Relaxed structures: amorphous Si56La29B15 oxide

A learned potential made each cell by melting and quenching, and DFT then relaxed it at 0 K.

A cell of the glass, with its volume free (B5La11O64Si20), relaxed in r2SCAN+rVV10:
100
Lattice="11.0889 0 0 0 11.0889 0 0 0 11.0889" pbc="T T T"
O 8.009 4.413 0.01
O 1.079 1.4 0.076
O 10.53 3.386 0.275
Si 3.712 7.466 0.287
O 9.578 0.851 0.517
O 5.564 10.791 0.551
Si 10.755 1.86 0.795
O 2.244 7.622 0.899
O 6.655 2.309 1.012
O 3.968 4.311 1.184
O 5.002 7.739 1.203
O 4.012 1.655 1.319
Si 7.363 3.714 1.342
O 3.27 10.314 1.741
Si 4.605 0.175 1.758
La 7.809 0.33 1.824
Si 3.765 3.048 2.138
O 6.45 4.845 2.063
La 0.352 7.103 2.182
O 0.845 9.645 2.222
O 8.638 3.45 2.333
O 11.06 1.83 2.405
O 7.498 9.088 2.64
O 2.258 3.051 2.679
O 9.292 7.457 2.826
Si 2.129 10.228 2.928
O 5.426 0.109 3.113
B 8.696 8.59 3.163
Si 1.253 2.005 3.351
O 4.816 3.21 3.358
O 1.993 5.925 3.356
Si 5.755 4.617 3.517
O 2.053 0.613 3.605
B 8.736 2.847 3.566
O 4.706 5.884 3.74
O 8.052 1.687 3.823
La 5.519 8.638 3.787
O 2.887 9.273 4.064
O 9.263 9.462 4.124
O 9.692 3.366 4.409
Si 3.172 5.744 4.384
O 6.754 4.164 4.645
O 0.586 8.242 4.63
O 0.796 2.525 4.814
B 10.601 2.827 5.222
Si 2.094 8.388 5.199
Si 10.471 9.319 5.197
La 6.192 1.937 5.336
O 3.253 4.434 5.299
O 3.026 7.071 5.425
O 5.772 10.296 5.539
O 0.05 10.713 5.515
O 5.872 7.447 5.869
O 10.424 2.451 6.531
O 10.009 8.479 6.507
O 2.162 9.141 6.638
O 3.17 2.239 6.69
O 8.059 2.721 6.745
Si 3.695 3.765 6.748
O 10.881 5.883 6.651
O 5.313 3.638 6.943
O 8.284 6.512 6.863
La 1.35 0.854 7.012
B 9.189 2.1 7.086
Si 9.842 6.997 7.127
Si 6.951 7.438 7.059
Si 6.137 10.053 7.08
O 7.394 8.992 7.348
O 6.681 0.462 7.566
O 3.067 4.868 7.796
La 3.926 7.292 7.935
B 1.481 8.88 7.904
O 9.277 1.013 7.96
O 5.009 9.527 8.098
La 7.127 4.345 8.334
O 6.228 6.799 8.4
O 1.619 7.632 8.409
La 0.778 5.028 8.463
O 1.031 9.988 8.52
Si 7.858 0.784 8.745
O 0.911 2.528 8.705
O 10.056 7.147 8.744
O 9.547 4.341 9.031
O 7.346 2.218 9.298
O 2.992 1.053 9.546
Si 1.887 2.158 9.923
O 5.118 3.833 9.898
O 7.56 10.776 9.871
La 5.278 1.459 10.025
O 3.777 8.552 10.14
Si 9.764 7.385 10.336
La 6.342 8.76 10.326
O 2.471 3.647 10.358
O 3.731 6.07 10.405
Si 9.563 4.453 10.63
O 8.222 7.615 10.591
Si 3.871 4.472 10.662
La 1.56 9.701 10.82
O 10.281 5.901 11.005
O 10.779 8.399 11.048

A cell of the glass, with its volume free (B6La10O64Si20), relaxed in r2SCAN+rVV10:
100
Lattice="10.9259 0 0 0 10.9259 0 0 0 10.9259" pbc="T T T"
O 4.004 5.853 0.286
O 0.89 9.101 0.432
O 2.291 0.389 0.6
O 0.113 3.948 0.714
O 8.636 4.933 0.934
O 10.414 6.943 1.028
Si 4.473 7.225 0.968
O 10.753 0.434 1.317
Si 1.149 10.43 1.341
La 8.375 0.374 1.379
O 5.02 1.545 1.524
Si 6.063 2.893 1.477
La 2.137 4.794 1.471
O 3.138 7.742 1.778
Si 9.37 6.036 1.925
O 7.502 2.445 2.011
O 5.719 7.179 2.01
O 7.241 9.457 2.076
O 5.195 4.011 2.319
O 4.273 10.055 2.298
O 8.275 7.046 2.466
Si 6.983 7.99 2.63
O 1.695 9.795 2.748
Si 4.6 0.62 2.826
Si 3.112 8.98 2.859
O 1.386 2.897 2.96
O 10.169 5.252 3.063
B 5.584 4.665 3.446
O 5.944 0.702 3.735
O 9.304 0.841 3.719
O 3.297 1.102 3.657
La 9.899 3.144 3.767
O 6.781 4.359 4.02
O 4.674 5.533 4.034
Si 2.313 2.305 4.126
O 2.02 5.545 4.083
O 6.798 7.904 4.305
O 3.502 8.421 4.276
O 3.379 3.402 4.694
O 8.926 9.357 4.746
Si 3.367 5 4.879
B 0.949 5.616 5.001
Si 9.166 10.925 5.087
Si 6.22 0.898 5.319
O 0.378 6.767 5.271
O 1.254 1.973 5.367
Si 8.033 8.179 5.369
Si 6.882 3.834 5.584
O 6.009 2.445 5.73
O 0.635 4.391 5.651
O 7.726 0.518 5.789
O 8.458 3.494 5.843
O 8.931 6.924 5.836
La 4.682 7.629 5.963
O 5.298 10.682 6.012
O 10.19 0.283 6.284
O 3.397 5.63 6.328
B 10.399 7.107 6.343
B 3.987 10.759 6.437
O 6.293 5.031 6.491
O 3.557 1.135 6.627
Si 1.026 3.096 6.582
O 3.268 9.657 6.616
O 7.101 8.586 6.666
O 10.65 8.371 6.866
O 2.473 3.082 7.395
O 10.448 6.047 7.416
B 2.886 1.744 7.634
La 1.097 9.835 7.62
O 10.859 2.741 7.686
La 8.093 5.492 7.836
La 8.877 1.581 7.909
Si 7.127 8.774 8.309
O 4.342 7.054 8.382
O 7.308 3.277 8.559
O 5.624 9.364 8.621
O 8.237 9.95 8.627
O 2.368 1.049 8.677
O 4.811 2.357 8.946
Si 0.159 5.971 8.899
La 3.745 4.702 9.013
O 7.463 7.373 8.959
O 1.557 5.297 9.138
Si 4.368 8.403 9.225
O 10.313 10.843 9.24
O 3.079 9.352 9.266
O 0.159 7.501 9.49
B 9.339 9.935 9.474
Si 6.308 2.519 9.577
O 9.848 5.099 9.594
O 6.795 1.057 10.1
La 4.206 0.354 10.221
La 0.88 2.012 10.389
O 9.318 2.58 10.362
O 9.318 9.091 10.586
O 2.709 3.347 10.815
O 4.889 8.321 10.774
O 6.063 3.488 10.894
Si 9.619 4.074 10.879
Si 10.639 8.142 10.904

A cell of the glass, with its volume free (B5La11O66Si21), relaxed in r2SCAN+rVV10:
103
Lattice="11.3655 0 0 0 11.3655 0 0 0 11.3655" pbc="T T T"
O 7.605 10.151 0.036
O 0.988 10.956 0.155
O 1.247 2.633 0.267
O 10.464 6.265 0.447
Si 0.096 5.013 0.534
O 1.932 7.35 0.517
Si 8.835 6.152 0.554
O 8.357 7.689 0.749
Si 8.751 9.293 0.704
O 10.56 3.672 0.818
O 4.099 2.411 0.873
B 0.085 2.6 0.938
O 7.145 3.215 1.13
La 2.492 0.558 1.496
O 4.87 10.835 1.534
O 1.31 5.093 1.581
Si 2.346 6.362 1.682
O 11.117 1.614 1.831
O 3.881 5.894 1.886
O 8.526 5.425 2.022
Si 7.911 3.903 2.314
O 8.892 9.645 2.301
Si 5.527 0.018 2.928
O 7.158 0.194 2.905
La 4.355 3.724 2.925
O 8.99 2.913 2.966
O 2.031 7.115 3.128
Si 10.204 1.889 3.183
O 4.741 1.361 3.459
O 6.835 4.258 3.521
La 4.59 7.818 3.496
O 10.8 7.864 3.532
Si 8.47 10.741 3.45
O 2.152 11.323 3.565
O 9.661 0.467 3.668
O 2.204 3.583 3.791
O 0.115 5.395 3.886
Si 0.636 6.963 4.001
La 8.671 7.281 4.003
O 5.218 10.292 4.136
O 11.156 2.655 4.22
Si 0.753 3.963 4.349
O 4.449 5.686 4.714
O 6.438 7.765 4.696
O 8.227 9.89 4.787
B 7.278 4.23 4.865
La 3.377 0.176 5.233
O 8.316 4.938 5.3
O 3.493 8.797 5.432
O 1.21 7.272 5.503
O 6.494 3.39 5.63
O 0.643 4.213 5.988
O 9.585 7.088 6.095
Si 4.118 5.398 6.246
La 6.414 9.534 6.206
Si 2.507 7.852 6.266
O 3.272 4.017 6.357
O 1.813 1.974 6.668
O 10.849 9.384 6.812
Si 1.825 3.616 6.909
B 0.914 1.017 7.046
O 3.293 6.608 6.956
O 1.459 11.114 6.998
Si 6.192 3.637 7.209
O 5.379 5.085 7.27
Si 9.967 8.093 7.286
O 10.984 1.169 7.434
La 9.488 5.065 7.496
O 4.954 11.188 7.466
O 5.216 2.418 7.595
O 1.927 8.666 7.571
Si 0.765 9.799 7.665
O 8.542 8.806 7.779
O 7.465 3.833 8.155
B 7.572 7.92 8.281
O 1.474 4.163 8.351
O 7.864 6.598 8.364
O 10.724 7.159 8.375
Si 5.334 1.045 8.457
O 6.325 8.424 8.488
Si 10.801 1.703 8.985
O 9.869 2.992 9.052
O 6.751 0.828 9.205
O 0.432 9.859 9.238
O 0.978 2.001 9.362
La 6.006 5.879 9.72
La 1.526 7.3 9.704
O 4.32 1.226 9.804
Si 1.533 3.454 9.93
O 3.757 6.595 9.857
O 10.27 0.52 9.995
O 3.12 3.57 10.096
O 3.483 8.942 10.218
O 5.654 3.518 10.256
La 7.847 2.634 10.356
O 0.741 4.856 10.422
B 4.152 7.779 10.479
La 5.551 10.135 10.576
Si 11.148 10.59 10.59
Si 4.334 2.682 10.67
O 8.143 5.29 10.776
O 5.361 7.78 11.163
O 10.145 9.498 11.249

A cell of the glass, with its volume free (B6La10O64Si20), relaxed in r2SCAN+rVV10:
100
Lattice="10.9802 0 0 0 10.9802 0 0 0 10.9802" pbc="T T T"
Si 8.166 4.22 0.123
O 10.153 7.869 0.147
La 5.868 1.355 0.401
O 7.365 2.907 0.503
Si 9.535 10.607 0.822
La 1.052 5.765 0.941
O 3.858 7.294 0.887
B 0.103 8.503 0.924
O 4.588 4.699 1.04
Si 5.103 6.247 1.028
O 8.093 9.788 1.031
O 1.313 7.974 1.188
O 8.024 5.286 1.34
O 5.491 9.41 1.302
O 3.045 10.148 1.26
Si 3.962 8.796 1.544
O 10.778 9.774 1.482
O 9.698 1.021 1.639
La 1.201 1.403 1.671
O 2.246 3.634 1.682
Si 6.859 9.832 2.126
Si 3.747 3.877 2.235
O 4.405 2.305 2.375
O 5.805 6.633 2.419
O 6.837 0.406 2.537
O 10.184 5.624 2.665
Si 8.611 5.166 2.849
O 3.663 8.469 3.114
O 7.02 8.781 3.347
O 8.389 3.769 3.566
O 3.955 4.675 3.59
O 1.539 6.202 3.556
O 10.649 8.041 3.623
La 8.8 1.562 3.712
Si 6.601 7.238 3.674
O 4.236 10.887 3.696
O 7.959 6.337 3.816
Si 4.246 1.532 3.882
O 0.175 2.157 3.875
Si 10.972 6.449 3.884
O 1.631 9.995 3.962
O 2.636 1.712 4.151
Si 3.253 9.674 4.167
Si 0.292 9.228 4.523
O 10.039 10.251 4.849
O 5.339 2.03 4.91
La 3.323 6.359 4.93
Si 1.302 2.159 5.043
O 5.786 7.094 5.048
O 10.391 5.932 5.257
O 1.947 3.601 5.622
O 3.646 9.031 5.556
O 7.97 0.436 5.808
O 0.814 8.471 5.863
O 8.103 8.719 6.126
Si 8.927 10.117 6.121
O 0.919 1.369 6.382
La 8.505 6.017 6.413
La 6.708 2.267 6.739
O 8.798 3.367 6.837
O 6.342 4.649 6.754
O 3.963 4.676 6.757
La 5.757 8.811 6.764
Si 2.831 3.503 6.974
O 1.46 6.311 7.186
O 3.671 2.159 7.344
Si 0.588 7.72 7.271
B 5.196 4.875 7.402
O 9.716 10.249 7.529
O 5.356 0.233 7.636
O 10.076 7.397 7.722
B 9.677 3.552 7.824
O 10.409 4.723 7.832
O 3.957 8.066 7.979
O 2.852 10.659 8.006
O 1.878 3.853 8.218
Si 3.947 0.853 8.291
Si 0.94 5.188 8.292
O 7.11 7.029 8.314
O 1.289 8.711 8.379
B 6.455 0.087 8.638
La 0.361 0.583 8.573
Si 2.88 9.059 8.559
O 5.157 5.233 8.724
O 9.865 2.673 8.892
O 6.797 9.806 8.863
O 6.901 1.265 9.09
Si 6.492 5.956 9.341
La 8.875 8.648 9.331
O 7.668 4.865 9.683
O 0.997 5.788 9.734
O 4.146 1.206 9.823
O 3.181 9.255 10.142
B 10.397 2.993 10.178
O 9.686 10.72 10.209
O 1.555 0.007 10.619
O 0.485 2.331 10.573
O 6.074 6.58 10.766
B 2.523 10.151 10.946
O 9.784 3.962 10.952

A cell of the glass, with its volume free (B5La11O64Si20), relaxed in r2SCAN+rVV10:
100
Lattice="11.043 0 0 0 11.043 0 0 0 11.043" pbc="T T T"
O 3.83 1.758 0.496
Si 7.345 5.572 0.536
O 4.927 8.073 0.559
La 6.085 2.539 0.724
Si 0.972 4.149 0.817
La 3.825 10.486 0.773
O 1.861 2.81 1.037
O 1.481 9.883 1.057
Si 0.197 10.941 1.098
O 1.959 5.401 1.233
O 8.398 6.623 1.244
La 10.907 7.883 1.217
O 9.96 9.903 1.273
O 10.566 4.144 1.42
O 6.022 0.266 1.556
B 3.188 2.498 1.577
O 8.198 1.093 1.662
O 3.96 3.759 1.8
O 6.355 5.143 1.774
B 7.19 0.39 2.248
Si 4.885 7.788 2.162
O 0.14 0.978 2.284
Si 3.142 5.09 2.364
O 4.031 6.458 2.432
O 3.233 1.605 2.787
Si 7.914 7.065 2.759
O 6.406 7.677 2.778
O 4.344 9.166 2.756
La 9.763 2.569 2.95
O 7.276 3.164 3.031
O 0.122 6.475 3.113
O 8.971 8.224 3.134
Si 6.753 4.629 3.35
O 7.282 10.892 3.539
O 7.996 5.732 3.695
O 2.608 4.765 3.821
O 1.121 8.688 3.944
Si 3.097 1.297 4.355
Si 0.425 7.244 4.438
O 5.724 4.949 4.524
O 2.969 10.711 4.561
Si 9.007 8.6 4.753
Si 8.153 0.227 4.898
Si 2.317 9.269 4.889
O 8.9 1.633 5.009
La 5.54 9.444 4.972
O 9.35 10.144 4.984
O 1.822 1.918 5.088
O 3.488 8.2 5.054
O 4.461 1.708 5.224
O 10.152 7.634 5.347
O 7.564 8.185 5.281
La 3.723 5.508 5.65
O 1.332 6.68 5.729
O 0.166 3.605 5.821
O 7.044 0.092 6.065
Si 1.46 2.773 6.428
O 1.569 9.269 6.411
O 9.065 4.359 6.456
O 5.416 7.545 6.526
B 4.764 1.842 6.562
La 7.416 6.099 6.579
B 10.387 4.329 6.655
O 5.776 2.666 7.03
O 2.704 3.662 6.969
Si 1.525 7.719 6.995
La 8.301 1.983 7.348
O 4.288 9.678 7.44
O 4.062 1.148 7.528
O 5.292 5.173 7.481
O 1.001 1.826 7.679
O 2.96 7.321 7.659
Si 4.443 8.056 7.677
O 11.028 4.892 7.776
O 8.748 7.224 8.035
O 0.379 7.752 8.093
O 9.29 0.254 8.321
Si 5.686 3.847 8.265
La 0.368 10.64 8.523
O 7.282 4.047 8.623
Si 4.177 10.897 8.558
Si 10.001 7.519 8.946
O 5.008 7.884 9.14
Si 10.609 4.7 9.328
O 2.721 10.974 9.308
O 9.484 3.552 9.355
La 2.633 2.493 9.452
O 4.813 3.368 9.517
O 5.263 10.931 9.712
B 8.09 3.443 9.768
O 7.646 2.091 9.92
O 10.293 6.195 9.944
O 10.104 8.806 9.902
O 0.889 4.195 10.17
O 6.514 6.311 10.439
Si 6.02 7.869 10.378
O 7.208 8.876 10.495
La 8.458 10.777 10.509
O 0.002 0.528 10.628
O 7.892 4.183 11.023

A cell of the glass, with its volume free (B6La10O64Si20), relaxed in r2SCAN+rVV10:
100
Lattice="11.142 0 0 0 11.142 0 0 0 11.142" pbc="T T T"
O 5.776 4.6 0.244
O 9.306 6.426 0.724
O 6.025 8.965 0.747
Si 2.184 5.432 0.755
O 8.381 8.839 0.871
O 5.087 2.387 0.956
O 2.316 3.892 1.017
O 0.655 5.959 1.02
O 2.947 8.745 0.981
O 10.14 3.611 1.19
B 5.415 3.725 1.221
B 7.226 9.499 1.175
Si 1.512 0.285 1.328
O 0.442 1.485 1.515
La 5.997 6.6 1.648
O 3.18 6.29 1.76
Si 10.5 6.475 1.841
O 0.836 10.163 2.02
O 7.232 10.59 1.999
O 2.846 0.728 2.07
La 4.837 10.59 2.124
Si 10.785 2.66 2.279
Si 3.096 7.821 2.349
O 10.555 8.013 2.307
O 5.226 4.191 2.496
O 4.52 8.2 2.91
La 3.303 2.896 2.985
Si 0.478 8.978 3.03
O 9.621 2.081 3.319
O 0.687 3.46 3.343
O 7.32 5.709 3.296
O 10.459 5.688 3.261
O 1.827 8.099 3.31
O 7.491 8.071 3.402
O 5.055 1.231 3.762
La 8.553 10.106 3.909
B 7.622 6.859 3.976
O 10.86 9.67 4.232
Si 11.111 4.624 4.295
B 9.176 2.783 4.426
O 9.834 3.853 4.95
O 7.979 2.462 5.046
O 3.861 3.667 5.069
La 6.227 4.541 5.204
Si 5.247 0.67 5.252
O 7.904 6.65 5.316
O 4.424 10.417 5.348
O 6.833 0.238 5.491
O 0.937 5.184 5.45
O 5.151 6.493 5.55
O 9.424 0.46 5.836
Si 8.039 1.18 6.121
O 8.555 9.079 6.069
B 5.076 7.544 6.34
O 4.842 1.702 6.413
O 0.114 7.488 6.397
Si 7.84 7.744 6.534
Si 3.877 3.07 6.593
O 3.909 8.242 6.623
La 10.916 9.687 6.58
O 2.077 10.336 6.599
Si 3.606 9.847 6.666
Si 0.665 6.084 6.831
O 6.27 8.038 7.007
O 7.747 4.636 7.126
O 2.463 2.634 7.19
O 4.881 4.064 7.394
O 7.704 1.672 7.602
O 10.61 5.206 7.629
O 8.597 6.985 7.747
Si 8.965 5.393 7.868
O 1.953 6.239 7.855
O 4.181 10.46 8.064
La 2.194 0.862 8.59
O 0.228 10.038 8.796
O 4.5 6.679 9.023
Si 7.515 1.15 9.144
La 6.155 4.868 9.096
Si 2.902 6.771 9.087
O 7.281 10.719 9.206
O 8.827 4.891 9.413
La 5.605 9.2 9.432
O 2.667 8.395 9.556
O 0.072 1.702 9.796
O 3.641 2.107 9.828
O 6.301 2.069 9.768
O 9.449 8.351 9.81
O 8.883 1.671 9.908
B 10.086 1.01 10.136
Si 10.558 9.517 10.07
La 10.728 4.007 10.235
O 2.355 5.849 10.337
O 7.137 7.033 10.449
Si 4.928 1.616 10.609
O 10.029 10.905 10.751
O 4.933 0.035 10.94
Si 8.554 7.595 10.945
Si 2.004 9.129 10.855
O 0.478 8.654 10.991
O 1.94 10.801 10.959
